Relaxed structures: F-43m GaP(110) on Fdd2 Au2O3(010)

2 cells of GaP(110) on 2 of Au2O3(010), with [1-10] along [001]; the film is strained by +0.1% and −3.0% in the plane and +1.3% along its normal. The learned potential PET-MAD placed the film on the substrate, for up to three pairs of terminations. DFT then relaxed up to 6 Å on each side of the interface, with the rest of the substrate held and the rest of the film rigid, and the same atoms of each slab alone.

The interface (28 Au, 20 Ga, 42 O and 20 P atoms), relaxed in r2SCAN+rVV10:
110
Lattice="3.8468 0 0 0 10.5419 0 0 0 53.76" pbc="T T F"
O 3.016 2.662 6.676
O 1.093 7.933 6.676
Au 0.563 1.391 7.19
Au 2.486 6.662 7.19
O 3.843 5.267 7.456
O 1.919 10.538 7.456
Au 2.688 3.848 8.194
Au 0.764 9.119 8.194
O 1.327 2.453 8.816
O 3.25 7.724 8.816
O 2.38 5.088 9.83
O 0.456 10.359 9.83
Au 1.875 1.235 10.314
Au 3.799 6.506 10.314
O 3.131 2.629 10.902
O 1.208 7.9 10.902
Au 1.897 4.037 11.475
Au 3.821 9.308 11.475
O 2.405 0.192 11.95
O 0.482 5.463 11.95
O 1.444 2.827 13.049
O 3.367 8.098 13.049
Au 2.864 1.401 13.52
Au 0.94 6.672 13.52
O 0.26 0 14.108
O 2.184 5.271 14.108
Au 0.94 3.87 14.695
Au 2.864 9.141 14.695
O 3.367 2.444 15.166
O 1.444 7.715 15.166
O 0.482 5.079 16.265
O 2.405 10.35 16.265
Au 3.825 1.234 16.735
Au 1.902 6.505 16.735
O 1.222 2.635 17.323
O 3.146 7.907 17.323
Au 3.825 4.037 17.911
Au 1.902 9.307 17.911
O 0.482 0.192 18.381
O 2.405 5.463 18.381
O 3.367 2.827 19.48
O 1.444 8.098 19.48
Au 0.94 1.401 19.951
Au 2.864 6.672 19.951
O 2.184 0 20.538
O 0.26 5.271 20.538
Au 2.864 3.87 21.126
Au 0.94 9.141 21.126
O 1.444 2.444 21.597
O 3.367 7.715 21.597
O 2.405 5.079 22.695
O 0.482 10.35 22.695
Au 1.895 1.226 23.152
Au 3.824 6.51 23.17
O 3.125 2.634 23.724
O 1.222 7.903 23.763
Au 1.887 4.029 24.307
Au 3.837 9.296 24.357
O 2.383 0.179 24.803
O 0.495 5.467 24.819
O 1.386 2.822 25.803
O 3.438 8.085 25.936
Au 2.768 1.426 26.347
Au 0.968 6.629 26.413
O 2.211 5.248 27.144
O 0.004 0.039 27.186
Au 0.918 3.796 27.607
Au 2.6 9.104 27.61
O 3.314 2.433 28.026
O 1.495 7.533 28.129
Ga 2.468 6.221 29.221
Ga 3.679 1.056 29.291
P 1.77 10.285 29.456
P 0.596 4.93 29.561
P 3.153 7.539 31.199
P 3.156 2.269 31.329
Ga 1.27 8.877 31.296
Ga 1.187 3.595 31.417
Ga 3.18 6.29 33.205
P 1.187 10.177 33.248
Ga 3.111 0.958 33.255
P 1.26 4.965 33.286
P 3.148 2.285 35.194
Ga 1.224 3.612 35.194
P 3.148 7.556 35.194
Ga 1.224 8.883 35.194
Ga 3.147 0.976 37.14
P 1.224 4.921 37.14
Ga 3.147 6.247 37.14
P 1.224 10.192 37.14
P 3.148 2.285 39.087
Ga 1.224 3.612 39.086
P 3.148 7.556 39.087
Ga 1.224 8.883 39.086
Ga 3.147 0.976 41.032
P 1.224 4.921 41.033
Ga 3.147 6.247 41.032
P 1.224 10.192 41.033
Ga 1.227 3.592 42.949
Ga 1.227 8.863 42.949
P 3.15 2.262 42.994
P 3.15 7.533 42.994
P 1.229 4.915 44.895
P 1.229 10.185 44.895
Ga 3.154 0.975 44.995
Ga 3.154 6.245 44.995
Ga 1.224 3.23 46.482
Ga 1.224 8.501 46.482
P 3.149 2.106 47.086
P 3.149 7.377 47.086

The strained slab of F-43m GaP(110) alone (20 Ga and 20 P atoms), relaxed in r2SCAN+rVV10:
40
Lattice="3.8468 0 0 0 10.5419 0 0 0 32" pbc="T T F"
P 1.233 4.734 7.012
P 1.232 10.005 7.012
Ga 3.156 0.586 7.628
Ga 3.156 5.857 7.629
Ga 1.234 3.614 9.104
Ga 1.234 8.885 9.103
P 3.158 2.277 9.205
P 3.157 7.548 9.205
P 1.234 4.888 11.111
P 1.235 10.159 11.111
Ga 3.158 0.951 11.155
Ga 3.158 6.222 11.155
P 3.159 2.273 13.08
Ga 1.235 3.599 13.079
P 3.159 7.544 13.08
Ga 1.235 8.87 13.079
Ga 3.158 0.964 15.025
P 1.236 4.908 15.026
Ga 3.158 6.235 15.025
P 1.236 10.179 15.026
P 3.159 2.273 16.972
Ga 1.235 3.599 16.971
P 3.159 7.544 16.972
Ga 1.235 8.87 16.971
Ga 3.158 0.964 18.918
P 1.236 4.908 18.918
Ga 3.158 6.235 18.918
P 1.236 10.179 18.918
Ga 1.238 3.58 20.834
Ga 1.238 8.851 20.834
P 3.161 2.249 20.879
P 3.161 7.52 20.879
P 1.24 4.902 22.78
P 1.24 10.173 22.78
Ga 3.165 0.962 22.88
Ga 3.165 6.233 22.88
Ga 1.235 3.218 24.368
Ga 1.235 8.489 24.368
P 3.16 2.093 24.971
P 3.16 7.364 24.971
